Relaxed structures from a DFT study of these cases:
- a regular Si-Si bond with added F near the interface of nitrided SiO2 on Si(001)
- a regular Si-Si bond near the interface of nitrided SiO2 on Si(001)

They can include metastable forms and reference structures, such as a clean host or a free molecule. Learned potentials proposed many of the starting structures, and made any amorphous part.

A periodic cell (FH5N9O79Si169, net moment 1 μB), relaxed in HSE06:
263
Lattice="12.1738 0 0 0 12.1738 0 0.1774 0.0424 29.7856" pbc="T T T"
O 0.737 5.755 0.158
O 4.876 9.838 0.19
O 7.213 2.595 0.336
Si 10.7 11.736 0.347
Si 1.613 0.298 0.38
Si 8.76 3.052 0.577
Si 4.022 5.382 0.575
Si 10.768 7.885 0.619
Si 6.368 10.367 0.627
Si 5.779 1.916 0.678
O 1.289 3.403 0.662
Si 3.427 9.276 0.734
Si 8.496 6.995 0.751
Si 0.072 6.34 1.576
Si 9.792 1.265 1.75
Si 1.411 2.207 1.769
Si 10.941 9.886 1.821
Si 4.855 3.666 1.917
Si 8.612 4.965 1.907
Si 3.755 7.291 1.893
Si 7.351 8.645 1.917
Si 6.101 0.039 2.014
Si 2.42 10.936 1.967
Si 11.641 1.846 3.115
Si 10.562 5.445 3.103
Si 1.836 6.762 3.137
Si 8.026 0.619 3.225
Si 6.736 4.327 3.21
Si 3.081 2.973 3.263
Si 5.558 7.92 3.253
Si 9.165 9.292 3.254
Si 0.596 10.308 3.251
Si 4.235 11.644 3.305
Si 9.857 7.334 4.448
Si 0.035 0.03 4.535
Si 7.379 2.477 4.538
Si 11.058 3.653 4.532
Si 2.431 4.889 4.492
Si 6.148 6.109 4.609
Si 1.249 8.514 4.593
Si 4.896 9.765 4.572
Si 3.7 1.247 4.694
Si 8.575 11.034 4.668
Si 5.574 1.861 5.948
Si 9.208 3.083 5.891
Si 0.665 4.281 5.918
Si 4.269 5.494 5.884
Si 8.03 6.728 5.869
Si 11.599 7.926 5.922
Si 3.084 9.142 5.929
Si 6.718 10.386 5.942
Si 1.835 0.628 5.955
Si 10.428 11.619 5.963
Si 7.378 8.54 7.249
Si 6.138 0.03 7.31
Si 9.805 1.274 7.287
Si 1.263 2.473 7.296
Si 4.912 3.69 7.268
Si 8.602 4.911 7.257
Si 0.045 6.107 7.272
Si 3.69 7.31 7.274
Si 11.019 9.762 7.287
Si 2.472 10.968 7.283
Si 7.984 0.632 8.634
Si 3.096 3.073 8.646
Si 6.748 4.309 8.603
Si 10.409 5.519 8.638
Si 1.867 6.712 8.64
Si 5.541 7.924 8.604
Si 9.182 9.161 8.632
Si 0.671 10.354 8.65
Si 4.294 11.592 8.64
Si 11.617 1.877 8.655
Si 0.062 0.025 9.977
Si 3.681 1.24 9.998
Si 7.363 2.472 9.952
Si 11.029 3.714 10
Si 2.497 4.905 10.014
Si 6.137 6.115 9.986
Si 9.787 7.339 10
Si 1.268 8.529 10.011
Si 4.915 9.748 9.97
Si 8.582 10.98 9.997
Si 5.536 1.853 11.297
Si 9.186 3.104 11.305
Si 7.957 6.706 11.347
Si 6.736 10.359 11.327
Si 10.427 11.584 11.334
Si 1.861 0.62 11.371
Si 0.678 4.292 11.378
Si 4.319 5.546 11.378
Si 11.605 7.954 11.368
Si 3.104 9.126 11.358
Si 9.847 1.287 12.611
Si 6.112 0.024 12.654
Si 1.282 2.453 12.738
Si 4.965 3.683 12.652
Si 8.577 4.884 12.713
Si 12.234 6.133 12.714
Si 7.321 8.522 12.688
Si 11.003 9.783 12.74
Si 2.45 10.933 12.704
Si 3.717 7.36 12.801
Si 7.998 0.704 13.878
Si 3.182 3.058 14.009
Si 9.122 9.168 14.018
Si 4.277 11.56 14.02
Si 11.598 1.863 14.081
Si 6.743 4.282 14.07
Si 10.41 5.512 14.051
Si 1.84 6.748 14.123
Si 0.651 10.354 14.137
Si 5.568 7.98 14.174
Si 8.459 11.07 15.234
Si 7.352 2.411 15.345
Si 2.535 4.855 15.35
Si 3.738 1.218 15.365
Si 11.06 3.739 15.448
Si 9.789 7.34 15.366
Si 12.186 0.026 15.459
Si 6.166 6.063 15.483
Si 4.951 9.879 15.53
Si 1.188 8.525 15.584
H 10.888 9.702 16.34
Si 10.376 11.119 16.528
Si 5.736 1.27 16.609
Si 9.251 2.867 16.643
Si 1.828 0.89 16.701
Si 0.898 3.885 16.696
Si 4.176 5.823 16.72
Si 7.94 6.981 16.715
Si 6.6 11.211 16.671
Si 11.529 7.679 16.849
Si 3.193 8.887 16.794
F 9.914 1.438 17.021
O 3.727 7.362 17.017
O 7.25 8.488 17.012
O 1.344 2.382 17.203
H 5.566 1.82 17.979
O 0.8 4.824 18.01
O 2.265 12.127 17.976
O 8.856 3.479 18.12
O 4.22 5.165 18.216
N 9.993 11.102 18.227
N 7.211 10.816 18.314
N 3.034 9.491 18.435
O 0.423 10.36 18.412
Si 7.062 9.109 18.514
Si 1.952 10.771 18.809
Si 8.418 6.664 19.009
O 5.59 8.771 19.045
Si 8.539 11.668 19.008
O 8.31 1.126 19.144
Si 11.204 7.425 19.251
Si 11.222 10.471 19.262
O 8.132 8.255 19.406
Si 8.368 2.721 19.486
O 7.182 5.778 19.536
Si 0.869 5.195 19.571
Si 4.089 8.747 19.607
Si 3.825 5.594 19.736
N 9.959 6.183 19.663
O 0.443 6.759 19.738
O 3.741 7.198 19.932
O 6.887 3.227 19.952
O 2.368 4.985 20.126
N 10.983 8.944 20.106
O 11.894 4.323 20.305
O 1.979 11.041 20.4
O 11.34 11.657 20.375
Si 6.557 4.704 20.558
O 8.754 11.213 20.557
Si 10.374 4.782 20.694
O 4.965 4.926 20.671
N 9.397 3.289 20.775
O 4.035 9.613 20.981
Si 10.079 11.667 21.395
Si 2.907 10.574 21.638
Si 10.713 8.982 21.828
O 7.336 4.99 21.952
O 9.863 0.896 22.067
O 10.49 5.325 22.236
Si 9.315 2.385 22.29
O 9.408 8.16 22.292
O 3.466 11.93 22.31
O 10.43 10.48 22.405
O 12.007 8.471 22.653
O 2.132 9.71 22.748
O 7.854 2.206 23.009
O 5.832 0.5 23.08
O 10.373 3.001 23.328
Si 7.029 5.639 23.398
Si 10.979 4.477 23.531
O 5.433 5.517 23.467
Si 4.299 0.305 23.565
O 0.412 4.431 23.626
O 7.402 7.205 23.565
Si 0.936 9.124 23.639
Si 8.709 8.154 23.761
Si 6.979 1.22 23.973
O 2.885 5.255 24.017
O 3.84 1.753 24.163
O 8.363 9.641 24.331
O 7.77 4.773 24.548
O 7.904 0.066 24.573
Si 4.364 5.429 24.641
O 1.425 7.942 24.623
O 0.37 10.305 24.571
Si 1.563 4.649 24.726
H 9.615 7.519 24.71
O 4.159 11.384 24.749
O 10.349 5.028 24.908
O 10.271 11.432 25.089
O 6.177 1.96 25.213
Si 8.715 10.991 25.168
Si 4.62 2.453 25.431
O 4.649 4.073 25.479
O 4.534 6.779 25.511
O 1.882 3.31 25.562
Si 8.958 4.639 25.647
Si 11.648 10.922 25.749
O 1.087 5.666 25.862
O 5.351 9.386 25.913
Si 0.886 7.236 25.975
O 11.49 7.438 26.247
Si 4.351 10.65 26.158
O 9.043 3.15 26.273
Si 5.258 7.858 26.479
O 0.322 12.061 26.506
O 2.974 9.999 26.727
O 8.356 10.781 26.727
O 6.731 7.366 26.838
N 3.775 2.053 26.903
O 8.699 5.657 26.851
O 11.254 9.874 26.905
Si 2.291 2.939 27.085
O 1.682 7.784 27.253
O 9.208 8.194 27.271
Si 10.804 8.403 27.338
O 4.833 11.752 27.259
O 10.797 1.519 27.5
Si 8.144 7.007 27.506
Si 9.389 2.282 27.604
O 1.156 2.019 27.73
Si 2.86 8.736 27.745
Si 12.234 0.857 27.775
H 7.268 1.356 27.807
O 4.279 7.943 27.768
N 8.232 1.061 27.873
Si 4.205 0.857 28.057
O 2.334 4.239 28.074
Si 8.444 11.563 28.141
O 11.329 8.101 28.82
O 9.524 3.324 28.854
O 9.866 11.348 28.91
O 2.946 0.438 28.988
O 5.343 1.487 29.019
O 7.954 6.781 29.079
O 7.308 10.866 29.055
H 5.103 5.629 29.2
O 2.571 9.188 29.253
N 0.21 0.125 29.359
Si 2.083 4.693 29.627

A periodic cell (FH5N9O79Si169, net moment 1 μB), relaxed in HSE06:
263
Lattice="12.1738 0 0 0 12.1738 0 0.1774 0.0424 29.7856" pbc="T T T"
O 0.737 5.754 0.156
O 4.874 9.839 0.187
O 7.215 2.594 0.333
Si 10.702 11.734 0.344
Si 1.612 0.298 0.378
Si 8.762 3.051 0.573
Si 4.022 5.381 0.574
Si 10.769 7.885 0.618
Si 6.367 10.367 0.624
Si 5.78 1.917 0.677
O 1.287 3.402 0.661
Si 3.425 9.277 0.731
Si 8.497 6.994 0.75
Si 0.071 6.338 1.575
Si 9.793 1.264 1.748
Si 1.41 2.207 1.769
Si 10.941 9.885 1.819
Si 4.855 3.666 1.915
Si 8.612 4.963 1.904
Si 3.753 7.291 1.891
Si 7.349 8.645 1.913
Si 6.1 0.039 2.012
Si 2.419 10.937 1.967
Si 11.64 1.846 3.114
Si 10.56 5.444 3.102
Si 1.835 6.76 3.135
Si 8.025 0.619 3.223
Si 6.736 4.327 3.208
Si 3.08 2.974 3.262
Si 5.557 7.921 3.251
Si 9.163 9.292 3.251
Si 0.595 10.307 3.25
Si 4.235 11.646 3.304
Si 9.853 7.334 4.444
Si 0.034 0.029 4.534
Si 7.378 2.477 4.537
Si 11.056 3.653 4.531
Si 2.43 4.888 4.492
Si 6.147 6.11 4.607
Si 1.247 8.512 4.591
Si 4.894 9.765 4.571
Si 3.7 1.249 4.693
Si 8.573 11.033 4.665
Si 5.575 1.863 5.948
Si 9.205 3.084 5.891
Si 0.662 4.281 5.916
Si 4.269 5.495 5.885
Si 8.027 6.729 5.868
Si 11.593 7.927 5.918
Si 3.082 9.14 5.927
Si 6.716 10.388 5.94
Si 1.834 0.628 5.952
Si 10.426 11.619 5.959
Si 7.374 8.542 7.247
Si 6.136 0.03 7.309
Si 9.802 1.274 7.284
Si 1.26 2.472 7.294
Si 4.914 3.692 7.27
Si 8.598 4.912 7.258
Si 12.211 6.108 7.267
Si 3.69 7.31 7.275
Si 11.014 9.762 7.284
Si 2.471 10.967 7.279
Si 7.982 0.634 8.633
Si 3.096 3.071 8.64
Si 6.748 4.315 8.611
Si 10.404 5.518 8.639
Si 1.858 6.714 8.631
Si 5.54 7.928 8.608
Si 9.177 9.162 8.63
Si 0.667 10.356 8.644
Si 4.292 11.587 8.638
Si 11.614 1.876 8.654
Si 12.231 0.023 9.977
Si 3.676 1.234 9.992
Si 7.363 2.473 9.954
Si 11.022 3.709 9.999
Si 2.487 4.905 9.997
Si 6.141 6.127 9.996
Si 9.781 7.34 9.999
Si 1.267 8.534 10.003
Si 4.916 9.751 9.979
Si 8.577 10.98 9.996
Si 5.528 1.853 11.288
Si 9.184 3.104 11.315
Si 6.736 10.373 11.339
Si 10.42 11.58 11.333
Si 1.857 0.62 11.369
Si 0.679 4.281 11.368
Si 4.298 5.562 11.359
Si 7.961 6.722 11.367
Si 11.606 7.954 11.355
Si 3.097 9.131 11.359
Si 9.837 1.275 12.619
Si 4.933 3.692 12.61
Si 6.111 0.042 12.665
Si 1.271 2.445 12.742
Si 8.572 4.886 12.724
Si 12.239 6.128 12.686
Si 7.331 8.549 12.713
Si 10.999 9.775 12.734
Si 2.45 10.939 12.71
Si 3.711 7.367 12.801
Si 7.997 0.705 13.906
Si 3.179 3.053 13.998
Si 6.693 4.28 14.027
Si 10.447 5.47 14.034
Si 4.277 11.564 14.028
Si 11.598 1.812 14.089
Si 1.834 6.727 14.113
Si 9.155 9.155 14.055
Si 0.652 10.312 14.13
Si 5.564 7.987 14.174
Si 7.33 2.455 15.337
Si 2.524 4.838 15.344
Si 9.787 7.276 15.349
Si 8.499 11.074 15.268
Si 3.755 1.23 15.369
Si 11.03 3.676 15.449
Si 6.152 6.055 15.458
Si 4.957 9.883 15.534
Si 12.243 12.147 15.473
Si 1.194 8.503 15.572
Si 5.75 1.283 16.619
Si 8.955 3.618 16.553
Si 10.223 11.819 16.645
Si 1.858 0.903 16.715
Si 0.869 3.875 16.679
Si 4.17 5.822 16.702
Si 7.939 6.917 16.7
Si 6.615 11.214 16.679
Si 3.193 8.889 16.791
F 9.882 1.223 16.911
Si 11.389 8.047 16.855
H 10.839 9.432 16.86
O 3.711 7.357 17.009
O 7.262 8.451 16.997
O 1.334 2.385 17.214
H 5.561 1.823 17.991
O 0.74 4.87 17.956
O 2.299 12.145 17.993
O 8.897 3.472 18.186
O 4.234 5.165 18.198
N 9.982 11.183 18.238
N 7.206 10.793 18.325
N 3.03 9.492 18.433
O 0.432 10.409 18.412
Si 7.06 9.079 18.491
Si 1.966 10.786 18.816
Si 8.411 6.644 19
O 5.583 8.744 19.02
Si 8.504 11.661 19.054
O 8.277 1.112 19.181
Si 11.187 7.437 19.236
Si 11.218 10.506 19.241
O 8.129 8.236 19.395
Si 8.366 2.706 19.509
Si 0.849 5.206 19.528
O 7.172 5.765 19.534
Si 4.088 8.737 19.598
Si 3.819 5.588 19.714
N 9.956 6.18 19.656
O 0.43 6.77 19.703
O 3.729 7.19 19.923
O 6.881 3.216 19.966
O 2.352 4.979 20.065
N 10.97 8.968 20.078
O 11.891 4.323 20.275
O 1.992 11.041 20.409
O 11.339 11.667 20.383
Si 6.544 4.695 20.559
O 8.75 11.191 20.589
Si 10.372 4.774 20.687
O 4.949 4.918 20.662
N 9.398 3.28 20.794
O 4.047 9.605 20.972
Si 10.084 11.665 21.41
Si 2.925 10.567 21.64
Si 10.725 8.989 21.808
O 7.325 4.989 21.95
O 9.855 0.888 22.085
O 10.502 5.317 22.228
Si 9.321 2.383 22.307
O 9.423 8.164 22.278
O 3.486 11.923 22.308
O 10.451 10.478 22.412
O 12.029 8.475 22.615
O 2.155 9.705 22.755
O 7.861 2.212 23.03
O 5.844 0.503 23.084
O 10.386 2.997 23.338
Si 7.032 5.643 23.395
Si 10.987 4.477 23.529
O 5.436 5.532 23.471
Si 4.311 0.305 23.566
O 0.419 4.435 23.625
O 7.418 7.207 23.555
Si 0.943 9.119 23.627
Si 8.724 8.156 23.748
Si 6.986 1.221 23.985
O 2.889 5.256 24.017
O 3.846 1.752 24.162
O 8.373 9.64 24.323
O 7.773 4.776 24.546
O 7.909 0.064 24.581
Si 4.367 5.431 24.643
O 1.415 7.932 24.612
O 0.371 10.297 24.561
Si 1.569 4.649 24.726
H 9.634 7.523 24.696
O 4.169 11.384 24.75
O 10.351 5.032 24.901
O 10.277 11.43 25.088
O 6.179 1.956 25.223
Si 8.722 10.987 25.167
Si 4.623 2.453 25.433
O 4.655 4.073 25.476
O 4.531 6.779 25.519
O 1.886 3.308 25.56
Si 8.962 4.639 25.643
Si 11.654 10.915 25.743
O 1.094 5.663 25.865
O 5.355 9.385 25.917
Si 0.886 7.233 25.971
O 11.49 7.428 26.248
Si 4.356 10.65 26.159
O 9.048 3.15 26.268
Si 5.258 7.858 26.483
O 0.328 12.054 26.502
O 2.977 10.002 26.726
O 8.361 10.773 26.726
O 8.702 5.656 26.849
O 6.731 7.363 26.84
N 3.776 2.053 26.903
O 11.26 9.867 26.898
Si 2.291 2.937 27.084
O 1.682 7.79 27.246
O 9.21 8.193 27.268
Si 10.806 8.399 27.336
O 4.836 11.752 27.262
O 10.799 1.513 27.493
Si 8.146 7.005 27.505
Si 9.392 2.279 27.599
O 1.156 2.016 27.725
Si 2.86 8.739 27.743
Si 12.236 0.852 27.77
H 7.27 1.354 27.802
O 4.279 7.945 27.771
N 8.235 1.058 27.866
Si 4.206 0.857 28.057
O 2.334 4.236 28.073
Si 8.446 11.56 28.138
O 11.329 8.101 28.819
O 9.528 3.319 28.85
O 9.868 11.345 28.907
O 2.947 0.438 28.988
O 5.344 1.489 29.019
O 7.957 6.778 29.078
O 7.308 10.865 29.052
H 5.102 5.628 29.198
O 2.568 9.19 29.251
N 0.211 0.122 29.355
Si 2.083 4.691 29.626

A periodic cell (FH5N9O79Si169, charge -1), relaxed in HSE06:
263
Lattice="12.1738 0 0 0 12.1738 0 0.1774 0.0424 29.7856" pbc="T T T"
O 0.734 5.757 0.154
O 4.87 9.844 0.185
O 7.212 2.599 0.328
Si 10.7 11.737 0.345
Si 1.611 0.301 0.379
Si 8.759 3.053 0.574
Si 4.018 5.386 0.574
Si 10.766 7.89 0.618
Si 6.364 10.37 0.624
Si 5.778 1.921 0.676
O 1.283 3.404 0.658
Si 3.422 9.281 0.733
Si 8.494 6.999 0.751
Si 0.068 6.342 1.574
Si 9.79 1.268 1.748
Si 1.407 2.211 1.769
Si 10.938 9.89 1.821
Si 4.853 3.671 1.915
Si 8.609 4.968 1.904
Si 3.75 7.296 1.892
Si 7.345 8.649 1.914
Si 6.098 0.044 2.011
Si 2.417 10.941 1.968
Si 11.637 1.851 3.114
Si 10.556 5.45 3.103
Si 1.831 6.766 3.136
Si 8.022 0.625 3.223
Si 6.733 4.333 3.209
Si 3.077 2.981 3.262
Si 5.553 7.927 3.253
Si 9.159 9.299 3.252
Si 0.592 10.314 3.251
Si 4.233 11.653 3.304
Si 9.849 7.341 4.446
Si 0.031 0.036 4.535
Si 7.376 2.483 4.537
Si 11.054 3.659 4.531
Si 2.427 4.895 4.494
Si 6.144 6.116 4.609
Si 1.243 8.519 4.592
Si 4.89 9.772 4.571
Si 3.697 1.256 4.693
Si 8.569 11.04 4.665
Si 5.572 1.87 5.949
Si 9.202 3.092 5.892
Si 0.659 4.289 5.918
Si 4.266 5.503 5.887
Si 8.023 6.736 5.87
Si 11.588 7.936 5.918
Si 3.078 9.148 5.927
Si 6.712 10.396 5.942
Si 1.832 0.636 5.953
Si 10.421 11.628 5.959
Si 7.37 8.552 7.249
Si 6.133 0.039 7.311
Si 9.799 1.282 7.286
Si 1.256 2.479 7.297
Si 4.913 3.699 7.271
Si 8.595 4.919 7.26
Si 12.206 6.117 7.267
Si 3.687 7.32 7.277
Si 11.009 9.772 7.284
Si 2.467 10.975 7.279
Si 7.978 0.644 8.636
Si 3.095 3.077 8.64
Si 6.745 4.324 8.614
Si 10.401 5.526 8.641
Si 1.854 6.724 8.63
Si 5.537 7.94 8.613
Si 9.172 9.172 8.633
Si 0.661 10.369 8.643
Si 4.288 11.596 8.64
Si 11.609 1.884 8.657
Si 12.224 0.031 9.982
Si 3.67 1.24 9.996
Si 7.36 2.483 9.959
Si 11.017 3.717 10.003
Si 2.484 4.912 9.993
Si 6.138 6.137 9.998
Si 9.776 7.35 9.999
Si 1.262 8.546 9.999
Si 4.917 9.766 9.987
Si 8.573 10.992 10
Si 5.522 1.859 11.29
Si 9.179 3.115 11.321
Si 10.414 11.591 11.34
Si 1.848 0.632 11.377
Si 0.68 4.286 11.365
Si 4.292 5.572 11.355
Si 7.958 6.731 11.369
Si 11.604 7.962 11.351
Si 3.09 9.144 11.355
Si 6.737 10.392 11.352
Si 9.832 1.285 12.627
Si 4.924 3.701 12.603
Si 6.122 0.067 12.685
Si 8.565 4.898 12.73
Si 12.238 6.133 12.675
Si 7.331 8.56 12.715
Si 10.99 9.776 12.733
Si 2.448 10.95 12.712
Si 1.254 2.454 12.755
Si 3.706 7.382 12.794
Si 7.999 0.756 13.94
Si 3.172 3.063 13.996
Si 6.677 4.278 14.022
Si 10.461 5.464 14.026
Si 4.277 11.579 14.03
Si 11.576 1.848 14.11
Si 1.831 6.734 14.106
Si 9.156 9.148 14.067
Si 0.645 10.319 14.126
Si 5.555 7.996 14.165
Si 8.508 11.084 15.249
Si 2.5 4.843 15.345
Si 9.77 7.25 15.344
Si 3.773 1.249 15.373
Si 7.417 2.535 15.392
Si 6.141 6.071 15.434
Si 10.929 3.676 15.494
Si 4.961 9.888 15.527
Si 12.242 12.162 15.458
Si 1.185 8.508 15.568
Si 5.794 1.31 16.592
Si 8.835 4.032 16.619
Si 10.224 11.838 16.634
Si 1.858 0.918 16.701
Si 0.814 3.879 16.652
Si 4.164 5.83 16.681
Si 7.981 6.725 16.706
Si 6.627 11.217 16.658
Si 11.374 8.033 16.845
Si 3.192 8.895 16.778
F 9.876 1.226 16.892
H 10.821 9.416 16.87
O 3.694 7.361 17.004
O 7.271 8.357 16.979
O 1.316 2.394 17.191
O 0.725 4.867 17.946
H 5.559 1.792 17.981
O 2.292 12.159 17.986
O 8.902 3.518 18.213
O 4.247 5.174 18.182
N 9.991 11.19 18.228
N 7.223 10.773 18.292
Si 7.077 9.043 18.433
N 3.035 9.501 18.422
O 0.438 10.409 18.407
Si 1.97 10.793 18.802
Si 8.416 6.648 19.004
O 5.593 8.754 19
Si 8.502 11.659 19.031
O 8.279 1.112 19.171
Si 11.189 7.43 19.227
Si 11.22 10.507 19.227
O 8.136 8.241 19.392
Si 8.373 2.714 19.488
Si 0.85 5.205 19.513
O 7.179 5.784 19.58
Si 4.103 8.74 19.576
Si 3.827 5.592 19.695
N 9.964 6.183 19.672
O 0.436 6.771 19.698
O 3.74 7.194 19.913
O 6.884 3.208 19.975
O 2.357 4.983 20.044
N 10.975 8.968 20.069
O 11.901 4.326 20.283
O 1.998 11.047 20.399
O 11.341 11.662 20.38
Si 6.544 4.686 20.561
O 8.746 11.192 20.572
Si 10.376 4.768 20.679
O 4.946 4.913 20.655
N 9.403 3.272 20.797
O 4.051 9.601 20.96
Si 10.077 11.661 21.393
Si 2.928 10.561 21.623
Si 10.721 8.989 21.791
O 7.31 4.955 21.971
O 9.852 0.877 22.09
O 10.498 5.307 22.23
Si 9.324 2.376 22.298
O 9.425 8.159 22.272
O 3.486 11.913 22.308
O 10.439 10.474 22.402
O 12.022 8.478 22.613
O 2.154 9.704 22.745
O 7.866 2.206 23.038
O 5.843 0.5 23.083
O 10.384 2.984 23.345
Si 7.027 5.637 23.397
Si 10.978 4.466 23.526
O 5.428 5.552 23.478
Si 4.31 0.299 23.56
O 0.411 4.429 23.633
O 7.426 7.198 23.557
Si 0.94 9.122 23.614
Si 8.731 8.149 23.74
Si 6.987 1.217 23.982
O 2.883 5.256 24.019
O 3.843 1.746 24.16
O 8.375 9.631 24.326
O 7.898 0.054 24.588
O 7.754 4.775 24.564
Si 4.36 5.433 24.646
O 1.41 7.938 24.609
O 0.374 10.301 24.556
Si 1.562 4.649 24.726
H 9.642 7.521 24.69
O 4.172 11.383 24.752
O 10.342 5.025 24.9
O 10.274 11.43 25.085
O 6.176 1.952 25.222
Si 8.72 10.981 25.164
Si 4.621 2.449 25.427
O 4.651 4.069 25.471
O 4.516 6.774 25.535
O 1.883 3.309 25.561
Si 8.954 4.637 25.644
Si 11.653 10.915 25.735
O 1.096 5.667 25.867
O 5.353 9.382 25.92
Si 0.885 7.237 25.967
Si 4.356 10.65 26.159
O 9.04 3.148 26.273
O 11.49 7.425 26.252
Si 5.254 7.855 26.488
O 0.325 12.053 26.5
O 2.977 10.005 26.728
O 8.365 10.769 26.726
O 6.727 7.358 26.842
N 3.774 2.051 26.9
O 8.704 5.653 26.855
O 11.26 9.866 26.892
Si 2.29 2.936 27.083
O 1.682 7.794 27.242
O 9.208 8.191 27.266
Si 10.804 8.399 27.334
O 4.836 11.752 27.263
O 10.797 1.512 27.493
Si 8.145 7.003 27.504
Si 9.389 2.277 27.6
O 1.154 2.015 27.724
Si 2.857 8.743 27.745
Si 12.234 0.851 27.769
H 7.269 1.35 27.797
O 4.277 7.951 27.779
N 8.233 1.055 27.868
Si 4.205 0.858 28.056
O 2.333 4.235 28.074
Si 8.446 11.557 28.136
O 11.326 8.108 28.819
O 9.528 3.318 28.851
O 9.868 11.344 28.907
O 2.946 0.441 28.987
O 5.341 1.493 29.017
O 7.954 6.783 29.078
O 7.307 10.863 29.05
H 5.095 5.632 29.196
O 2.563 9.194 29.252
N 0.209 0.124 29.354
Si 2.08 4.694 29.626
